Relaxed structures from a DFT study of F on O's site in amorphous InGaZnO4 of low density (5.53 g/cm³)

They can include metastable forms and reference structures, such as a clean host or a free molecule. Learned potentials proposed many of the starting structures, and made any amorphous part.

A periodic cell (FGa24In24O95Zn24, charge +1), relaxed in r2SCAN:
168
Lattice="13.0894 0 0 0 13.0894 0 0 0 13.0894" pbc="T T T"
In 1.124 0.234 0.09
O 7.682 2.265 0.102
Ga 9.462 2.493 0.065
Ga 4.046 0.825 0.19
Zn 3.649 4.106 0.207
O 9.772 6.94 0.231
O 7.994 9.566 0.163
O 9.697 4.34 0.264
In 9.729 10.809 0.339
O 11.609 12.004 0.325
In 13.001 10.305 0.521
O 4.677 2.46 0.792
O 1.813 3.601 0.753
Zn 11.483 7.595 0.801
O 13.008 6.175 0.942
O 4.294 10.488 0.871
O 5.368 7.999 0.996
Zn 5.82 11.695 1.097
O 1.488 8.932 1.342
Ga 6.465 2.109 1.361
Zn 2.591 10.991 1.447
O 2.939 0.045 1.458
O 10.411 1.861 1.505
O 11.248 9.466 1.493
O 0.127 1.127 1.645
Zn 7.268 8.622 1.613
O 4.2 5.278 1.882
In 9.293 5.7 1.935
Ga 5.592 6.471 2.024
O 9.27 12.063 1.981
O 6.174 0.381 2.085
Ga 1.025 2.638 2.12
O 7.43 6.658 2.094
O 0.822 11.473 2.056
In 11.214 0.021 2.178
O 6.567 10.439 2.433
Zn 4.726 9.328 2.465
O 6.164 3.207 2.849
Zn 4.184 3.482 2.824
O 12.715 3.689 2.754
Ga 11.008 2.892 2.909
O 10.999 6.844 2.929
In 12.892 5.743 2.99
Ga 8.081 11.296 3.112
Zn 1.648 8.663 3.248
O 2.429 2.371 3.341
Zn 2.713 0.392 3.356
O 9.855 4.238 3.362
O 3.126 9.924 3.384
In 11.137 9.697 3.549
O 4.882 7.425 3.595
O 9.021 9.81 3.632
Zn 3.324 6.155 3.737
O 1.516 6.761 3.658
O 11.661 11.715 3.74
Ga 0.379 11.456 3.802
Ga 5.888 0.21 3.853
O 11.279 1.377 3.942
O 0.307 9.653 4.427
O 4.258 12.753 4.38
O 7.364 12.329 4.521
Ga 6.606 3.23 4.607
O 3.751 4.402 4.566
O 1.643 12.39 4.709
Ga 10.935 6.776 4.839
O 8.257 2.487 4.995
O 7.516 7.71 4.97
O 12.429 5.743 5.121
Ga 5.746 8.103 5.101
In 3.538 10.9 5.14
O 5.853 1.598 5.18
Zn 2.32 3.168 5.163
Ga 8.819 8.938 5.243
O 10.673 8.554 5.276
O 6.401 4.804 5.45
O 5.381 9.876 5.433
In 9.439 4.045 5.544
O 9.491 6.052 5.615
Ga 11.311 1.244 5.765
Zn 1.179 6.296 5.78
In 7.978 0.723 6.012
Ga 4.579 5.284 6.097
O 3.071 6.539 6.068
O 11.05 3.045 6.197
Zn 6.739 10.974 6.226
Ga 0.748 9.596 6.299
O 9.912 0.265 6.477
O 2.628 1.749 6.491
O 1.258 4.257 6.545
In 4.502 0.87 6.628
In 7.55 6.232 6.587
O 5.498 6.968 6.597
O 2.593 9.601 6.567
O 8.301 9.999 6.599
In 1.364 13.007 6.749
O 12.79 1.11 6.816
O 0.358 7.876 6.768
O 3.416 12.163 6.95
O 13.087 11.127 7.021
O 6.444 12.726 7.078
In 12.434 4.057 7.249
Zn 3.737 7.915 7.226
O 4.362 4.031 7.377
O 8.589 4.494 7.601
Zn 2.522 3.485 7.788
O 11.672 5.825 8.127
O 8.45 7.316 8.101
Ga 12.28 7.566 8.083
Zn 8.893 9.193 8.269
Zn 9.598 0.195 8.427
In 3.419 10.739 8.448
O 8.055 1.409 8.525
O 11.072 8.908 8.522
O 4.697 9.122 8.452
In 11.543 11.09 8.459
O 4.991 1.349 8.713
O 9.424 11.236 8.739
Ga 6.55 0.365 8.836
O 1.395 0.154 8.92
Zn 12.798 1.204 8.899
In 9.689 5.886 8.874
O 12.258 3.039 9.12
Zn 8.083 3.334 9.107
Zn 4.888 3.424 9.129
O 11.282 0.051 9.274
F 2.805 6.773 9.31
O 1.717 10.109 9.374
O 2.974 3.102 9.586
O 0.087 7.534 9.763
In 3.029 1.095 9.949
O 6.479 4.051 9.921
Ga 5.776 8.726 9.894
O 7.606 9.117 10.038
Zn 1.817 8.424 10.119
O 3.678 12.134 10.063
O 6.638 12.121 10.055
O 9.617 4.254 10.311
O 5.302 7.011 10.421
O 12.22 10.82 10.435
Zn 0.059 5.822 10.547
In 1.044 11.717 10.524
Ga 11.229 3.293 10.628
In 8.422 11.047 10.56
O 10.223 6.91 10.697
In 11.562 8.77 10.697
Ga 6.204 5.47 11.037
Ga 3.499 6.379 11.061
Ga 5.131 11.738 11.118
O 5.22 9.915 11.214
O 0.101 0.42 11.338
O 9.912 9.673 11.528
In 11.181 12.974 11.461
O 12.191 4.572 11.563
O 10.525 1.96 11.68
O 1.708 5.785 11.716
O 7.765 6.12 11.714
O 2.943 8.071 11.75
In 8.526 8.105 11.828
O 4.526 5.064 11.868
Ga 9.602 5.506 11.92
O 9.253 12.31 11.921
O 2.766 1.09 12.009
O 12.692 8.492 12.433
O 1.466 11.301 12.541
O 5.351 12.768 12.61
Zn 4.39 9.024 12.712
Zn 0.462 4.536 12.92
In 1.351 7.433 13.074

A periodic cell (FGa24In24O95Zn24, charge +1), relaxed in HSE06:
168
Lattice="13.0894 0 0 0 13.0894 0 0 0 13.0894" pbc="T T T"
In 1.121 0.237 0.083
O 7.684 2.256 0.139
Ga 9.455 2.495 0.072
Ga 4.033 0.821 0.178
Zn 3.675 4.107 0.213
O 9.677 4.34 0.248
O 9.768 6.927 0.218
O 8.028 9.541 0.165
In 9.724 10.81 0.331
O 11.591 11.999 0.328
In 12.983 10.311 0.538
O 4.68 2.446 0.772
O 1.828 3.593 0.754
Zn 11.466 7.593 0.823
O 13.026 6.187 0.946
O 4.281 10.49 0.879
O 5.366 8.003 1.006
Zn 5.796 11.703 1.106
O 1.469 8.946 1.341
Ga 6.448 2.096 1.372
Zn 2.571 10.99 1.433
O 2.93 0.047 1.45
O 10.428 1.86 1.493
O 11.245 9.47 1.517
O 0.133 1.13 1.628
Zn 7.26 8.615 1.599
O 4.219 5.271 1.887
In 9.283 5.678 1.918
Ga 5.592 6.475 2.026
O 9.275 12.055 1.974
O 6.165 0.373 2.1
Ga 1.031 2.636 2.113
O 7.429 6.637 2.08
O 0.808 11.472 2.066
In 11.21 0.023 2.171
O 6.572 10.438 2.422
Zn 4.716 9.335 2.465
O 12.72 3.695 2.733
Zn 4.173 3.498 2.85
Ga 11.02 2.893 2.896
O 6.137 3.166 2.877
O 10.983 6.787 2.886
In 12.904 5.742 2.979
Ga 8.07 11.31 3.1
Zn 1.629 8.676 3.249
O 9.835 4.208 3.343
Zn 2.708 0.391 3.355
O 2.416 2.371 3.351
O 3.122 9.921 3.4
O 1.518 6.767 3.642
O 4.893 7.426 3.596
In 11.115 9.747 3.555
O 9.017 9.85 3.655
O 11.666 11.737 3.74
Zn 3.327 6.175 3.769
Ga 0.381 11.462 3.812
Ga 5.876 0.212 3.865
O 11.286 1.381 3.932
O 0.301 9.67 4.442
O 4.252 12.739 4.374
O 7.361 12.34 4.513
Ga 6.588 3.221 4.63
O 3.737 4.411 4.585
O 1.635 12.395 4.724
Ga 10.916 6.76 4.789
O 8.234 2.493 5.032
O 7.522 7.707 4.963
O 12.431 5.773 5.082
Ga 5.758 8.101 5.096
In 3.54 10.897 5.143
O 5.837 1.586 5.198
Zn 2.313 3.164 5.179
O 10.663 8.537 5.221
Ga 8.818 8.936 5.233
O 5.378 9.868 5.438
In 9.454 4.027 5.532
O 6.386 4.795 5.468
O 9.481 6.027 5.571
Ga 11.323 1.249 5.752
Zn 1.17 6.307 5.782
In 7.982 0.711 6.001
Ga 4.572 5.296 6.111
O 3.074 6.558 6.055
O 11.083 3.058 6.167
Zn 6.742 10.962 6.235
Ga 0.747 9.601 6.306
O 9.912 0.292 6.465
O 2.636 1.744 6.505
In 4.501 0.861 6.644
O 1.236 4.258 6.569
In 7.561 6.219 6.565
O 5.507 6.972 6.587
O 2.59 9.62 6.576
O 8.296 9.972 6.601
O 12.788 1.084 6.816
O 0.363 7.885 6.787
In 1.369 13.005 6.758
O 3.418 12.163 6.949
O 13.084 11.116 7.047
O 6.469 12.723 7.078
Zn 3.753 7.945 7.204
In 12.427 4.044 7.278
O 4.344 4.072 7.404
O 8.613 4.492 7.589
Zn 2.526 3.488 7.798
O 11.667 5.821 8.116
O 8.453 7.286 8.082
Ga 12.281 7.558 8.09
Zn 8.893 9.164 8.264
Zn 9.615 0.194 8.411
O 8.072 1.409 8.534
O 11.068 8.889 8.523
O 4.706 9.146 8.454
In 3.431 10.757 8.457
In 11.539 11.069 8.467
O 5.017 1.352 8.693
O 9.436 11.231 8.719
Ga 6.57 0.369 8.831
O 1.396 0.137 8.933
Zn 12.784 1.179 8.897
In 9.694 5.881 8.867
O 12.236 3.017 9.119
Zn 8.082 3.341 9.095
Zn 4.89 3.413 9.129
O 11.279 0.025 9.295
F 2.8 6.773 9.34
O 1.766 10.133 9.421
O 2.979 3.065 9.589
O 0.082 7.532 9.771
In 3.029 1.075 9.947
O 6.479 4.067 9.913
Ga 5.781 8.741 9.895
O 7.614 9.119 10.031
O 3.751 12.161 10.026
Zn 1.811 8.431 10.125
O 6.682 12.139 10.061
O 9.628 4.266 10.31
O 5.3 7.034 10.43
O 12.231 10.773 10.411
In 8.45 11.042 10.533
In 1.006 11.71 10.533
Ga 11.231 3.301 10.637
Zn 0.096 5.817 10.556
O 10.214 6.91 10.686
In 11.556 8.753 10.702
Ga 6.198 5.486 11.023
Ga 3.503 6.402 11.085
Ga 5.172 11.753 11.107
O 5.243 9.932 11.216
O 0.078 0.4 11.348
O 9.914 9.671 11.516
In 11.161 13.001 11.477
O 12.23 4.551 11.551
O 10.513 1.971 11.682
O 1.716 5.812 11.741
O 7.757 6.138 11.699
O 2.937 8.084 11.769
In 8.54 8.106 11.818
O 4.531 5.082 11.865
Ga 9.578 5.511 11.91
O 9.26 12.291 11.908
O 2.753 1.061 11.997
O 12.673 8.504 12.445
O 1.432 11.309 12.547
O 5.343 12.769 12.609
Zn 4.399 9.041 12.709
Zn 0.483 4.551 12.933
In 1.333 7.46 13.075

A periodic cell (FGa24In24O95Zn24, charge -1), relaxed in r2SCAN:
168
Lattice="13.0894 0 0 0 13.0894 0 0 0 13.0894" pbc="T T T"
In 1.113 0.242 0.1
Ga 9.446 2.518 0.148
Ga 4.03 0.829 0.209
O 7.664 2.335 0.16
Zn 3.642 4.13 0.209
O 9.725 6.957 0.241
O 7.987 9.579 0.179
O 9.726 4.362 0.301
In 9.739 10.8 0.341
O 11.612 12.021 0.34
In 13.006 10.294 0.506
O 1.8 3.623 0.717
O 4.665 2.466 0.799
Zn 11.452 7.595 0.784
O 12.967 6.156 0.878
O 4.285 10.506 0.868
O 5.356 8.012 0.972
Zn 5.818 11.707 1.102
O 1.482 8.91 1.29
Ga 6.433 2.141 1.4
O 2.943 0.052 1.502
O 11.237 9.482 1.478
Zn 2.589 11.024 1.469
O 10.388 1.855 1.574
Zn 7.259 8.62 1.619
O 0.136 1.148 1.656
O 4.206 5.26 1.888
In 9.29 5.716 1.977
Ga 5.564 6.48 2.003
O 9.28 12.066 1.983
O 6.186 0.397 2.099
Ga 1.052 2.67 2.116
O 7.406 6.657 2.099
O 0.8 11.458 2.058
In 11.229 0.022 2.212
Zn 4.711 9.327 2.449
O 6.559 10.459 2.435
O 12.727 3.706 2.723
Ga 11.047 2.902 2.945
O 6.154 3.224 2.905
Zn 4.158 3.508 2.889
In 12.878 5.769 2.931
O 10.95 6.908 2.883
Ga 8.086 11.299 3.106
Zn 1.645 8.648 3.197
Zn 2.722 0.448 3.421
O 2.441 2.413 3.354
O 9.901 4.249 3.387
O 3.109 9.93 3.364
In 11.13 9.665 3.537
O 1.528 6.756 3.552
O 4.87 7.45 3.57
O 9.007 9.792 3.598
O 11.657 11.688 3.748
Zn 3.313 6.181 3.815
Ga 0.377 11.42 3.809
Ga 5.917 0.208 3.865
O 11.325 1.387 3.983
O 0.299 9.615 4.42
O 4.288 12.747 4.392
O 7.403 12.341 4.524
O 3.764 4.409 4.629
Ga 6.651 3.254 4.653
O 1.66 12.336 4.705
Ga 10.89 6.784 4.812
O 7.473 7.716 4.94
O 12.419 5.845 4.992
O 8.314 2.566 5.068
Ga 5.712 8.123 5.09
In 3.515 10.89 5.135
O 5.927 1.587 5.202
Ga 8.786 8.929 5.214
Zn 2.33 3.192 5.321
O 10.636 8.558 5.276
O 5.377 9.903 5.397
O 9.383 6.045 5.465
In 9.606 4.052 5.647
O 6.316 4.734 5.617
Ga 11.379 1.328 5.816
Zn 1.127 6.262 5.771
In 7.995 0.759 6.022
O 3.041 6.638 5.96
O 11.304 3.15 6.204
Ga 4.508 5.333 6.151
Zn 6.73 10.974 6.235
O 2.654 1.601 6.334
Ga 0.743 9.55 6.303
O 9.935 0.373 6.499
O 1.254 4.329 6.485
In 4.51 0.815 6.598
In 7.527 6.216 6.557
O 5.473 7.004 6.582
O 2.587 9.59 6.574
O 8.283 9.982 6.579
O 0.361 7.847 6.803
In 1.395 12.975 6.756
O 12.783 0.982 6.896
O 0.003 11.07 7.043
O 3.44 12.11 6.962
O 6.468 12.718 7.084
Zn 3.719 7.945 7.219
In 12.568 4.071 7.587
O 4.082 4.42 7.637
O 8.612 4.484 7.604
O 11.439 5.874 7.87
O 8.366 7.302 8.098
Ga 12.252 7.497 8.092
Zn 8.89 9.164 8.245
Zn 2.243 4.287 8.293
Zn 9.642 0.206 8.43
O 4.775 9.16 8.407
O 8.077 1.407 8.537
O 11.031 8.858 8.519
In 3.455 10.733 8.487
In 11.542 11.01 8.484
O 5.017 1.399 8.647
O 9.408 11.208 8.694
Ga 6.554 0.385 8.83
O 1.399 0.109 8.949
In 9.632 5.895 8.901
Zn 12.77 1.103 8.952
O 11.852 2.77 9.101
Zn 8.085 3.33 9.11
Zn 4.839 3.431 9.094
F 2.889 6.888 9.25
O 11.263 13.013 9.348
O 1.796 10.089 9.446
O 2.987 3.12 9.697
O 0.03 7.386 9.768
In 3.011 1.118 9.937
O 6.464 4.059 9.879
Ga 5.786 8.745 9.884
O 7.612 9.128 10.045
O 3.751 12.19 10.034
Zn 0.551 5.333 10.059
Zn 1.681 8.356 10.078
O 6.676 12.16 10.07
O 9.557 4.273 10.382
O 5.32 7.033 10.42
O 12.274 10.685 10.422
In 8.461 11.05 10.536
In 1.021 11.686 10.537
Ga 11.172 3.298 10.7
O 10.115 6.925 10.712
In 11.547 8.653 10.695
Ga 6.195 5.459 11.021
Ga 3.537 6.43 11.065
Ga 5.165 11.768 11.12
O 5.22 9.939 11.205
O 0.075 0.406 11.345
O 12.335 4.539 11.373
O 9.926 9.669 11.528
In 11.147 13.019 11.52
O 1.791 5.77 11.653
O 2.92 8.101 11.729
O 10.484 1.969 11.775
O 7.708 6.128 11.773
In 8.5 8.123 11.833
O 4.553 5.103 11.895
O 9.234 12.302 11.941
O 2.753 1.051 12.02
Ga 9.526 5.518 11.951
O 12.662 8.495 12.444
O 1.469 11.319 12.555
O 5.355 12.786 12.626
Zn 4.341 9.055 12.696
Zn 0.465 4.546 12.814
In 1.31 7.404 13.003

A periodic cell (FGa24In24O95Zn24, charge -1), relaxed in HSE06:
168
Lattice="13.0894 0 0 0 13.0894 0 0 0 13.0894" pbc="T T T"
In 1.108 0.236 0.099
Ga 4.018 0.821 0.197
O 7.666 2.307 0.193
Ga 9.438 2.515 0.155
Zn 3.663 4.127 0.211
O 9.722 6.94 0.223
O 8.023 9.552 0.176
O 9.688 4.358 0.287
In 9.736 10.801 0.334
O 11.595 12.018 0.344
In 12.985 10.298 0.527
O 1.809 3.616 0.711
O 4.67 2.45 0.772
Zn 11.433 7.593 0.809
O 12.986 6.172 0.885
O 4.273 10.505 0.876
O 5.356 8.014 0.981
Zn 5.792 11.713 1.11
O 1.46 8.925 1.291
Ga 6.415 2.125 1.408
O 2.937 0.05 1.494
O 11.229 9.488 1.509
Zn 2.568 11.016 1.457
O 0.143 1.149 1.643
O 10.405 1.858 1.567
Zn 7.251 8.61 1.596
O 4.231 5.248 1.882
In 9.276 5.69 1.956
Ga 5.565 6.481 2.004
O 9.288 12.06 1.977
O 6.172 0.387 2.111
Ga 1.056 2.671 2.105
O 7.406 6.636 2.085
O 0.787 11.459 2.067
In 11.226 0.03 2.207
Zn 4.702 9.331 2.449
O 6.566 10.455 2.421
O 12.731 3.711 2.705
O 10.934 6.842 2.84
Ga 11.053 2.909 2.94
O 6.134 3.184 2.928
Zn 4.152 3.527 2.912
In 12.895 5.766 2.922
Ga 8.076 11.313 3.091
Zn 1.624 8.66 3.198
Zn 2.725 0.447 3.418
O 2.436 2.413 3.35
O 9.879 4.227 3.38
O 3.105 9.926 3.38
O 1.533 6.763 3.533
In 11.11 9.728 3.549
O 4.881 7.447 3.569
O 9.004 9.835 3.627
Ga 0.383 11.431 3.818
O 11.666 11.721 3.751
Ga 5.909 0.208 3.876
Zn 3.313 6.205 3.85
O 11.329 1.404 3.983
O 0.29 9.636 4.431
O 4.287 12.733 4.389
O 7.405 12.352 4.511
O 3.758 4.422 4.644
Ga 6.639 3.244 4.671
O 1.659 12.337 4.719
Ga 10.87 6.765 4.758
O 7.485 7.705 4.934
O 12.419 5.872 4.959
O 8.298 2.569 5.098
Ga 5.729 8.116 5.083
In 3.519 10.886 5.138
O 5.923 1.573 5.215
O 10.628 8.539 5.216
Ga 8.787 8.924 5.207
Zn 2.325 3.187 5.328
O 5.378 9.892 5.398
O 9.393 6.022 5.466
O 6.309 4.725 5.631
In 9.612 4.036 5.656
Ga 11.39 1.342 5.814
Zn 1.118 6.256 5.786
In 8.005 0.744 6.004
O 3.044 6.651 5.96
O 11.309 3.156 6.229
Ga 4.502 5.339 6.166
Zn 6.735 10.956 6.248
O 2.669 1.586 6.33
Ga 0.74 9.553 6.307
O 9.938 0.393 6.489
O 1.234 4.322 6.466
In 7.534 6.202 6.545
In 4.517 0.807 6.609
O 5.48 7.005 6.57
O 2.583 9.606 6.579
O 8.278 9.947 6.585
O 0.358 7.854 6.815
In 1.409 12.98 6.761
O 12.786 0.957 6.888
O 3.449 12.108 6.959
O 13.086 11.057 7.063
O 6.504 12.711 7.079
Zn 3.734 7.97 7.205
In 12.579 4.079 7.618
O 8.618 4.482 7.601
O 4.072 4.445 7.654
O 11.442 5.873 7.888
O 8.353 7.27 8.094
Ga 12.249 7.497 8.099
Zn 8.893 9.131 8.245
Zn 2.235 4.282 8.305
Zn 9.661 0.208 8.419
O 4.785 9.187 8.409
O 11.017 8.845 8.513
In 3.468 10.755 8.496
In 11.534 10.991 8.482
O 5.059 1.404 8.61
O 8.099 1.408 8.555
O 9.42 11.208 8.677
Ga 6.582 0.387 8.819
Zn 12.754 1.085 8.938
In 9.633 5.889 8.892
O 1.4 0.092 8.96
O 11.855 2.761 9.112
Zn 8.08 3.334 9.11
Zn 4.843 3.418 9.078
F 2.887 6.912 9.28
O 11.264 12.99 9.367
O 1.852 10.123 9.5
O 3.006 3.076 9.687
O 0.023 7.416 9.776
In 3.005 1.098 9.94
O 6.458 4.075 9.875
Ga 5.79 8.76 9.886
O 7.618 9.134 10.041
O 3.833 12.229 9.989
Zn 0.539 5.336 10.071
Zn 1.679 8.378 10.082
O 6.721 12.176 10.073
O 9.566 4.282 10.377
O 5.312 7.06 10.433
O 12.289 10.636 10.383
In 8.49 11.046 10.512
In 0.979 11.682 10.546
Ga 11.175 3.302 10.703
O 10.107 6.926 10.697
In 11.541 8.641 10.699
Ga 6.184 5.478 11.006
Ga 3.527 6.453 11.085
Ga 5.207 11.786 11.105
O 5.235 9.959 11.204
O 0.055 0.384 11.361
O 12.334 4.527 11.389
O 9.931 9.67 11.516
In 11.13 13.045 11.533
O 1.779 5.803 11.668
O 10.472 1.977 11.777
O 7.701 6.144 11.75
O 2.912 8.113 11.756
In 8.518 8.122 11.818
O 4.547 5.12 11.884
Ga 9.508 5.519 11.938
O 9.243 12.284 11.929
O 2.737 1.017 12.011
O 12.634 8.509 12.461
O 1.43 11.32 12.56
O 5.347 12.784 12.623
Zn 4.353 9.07 12.69
Zn 0.478 4.567 12.822
In 1.286 7.433 13
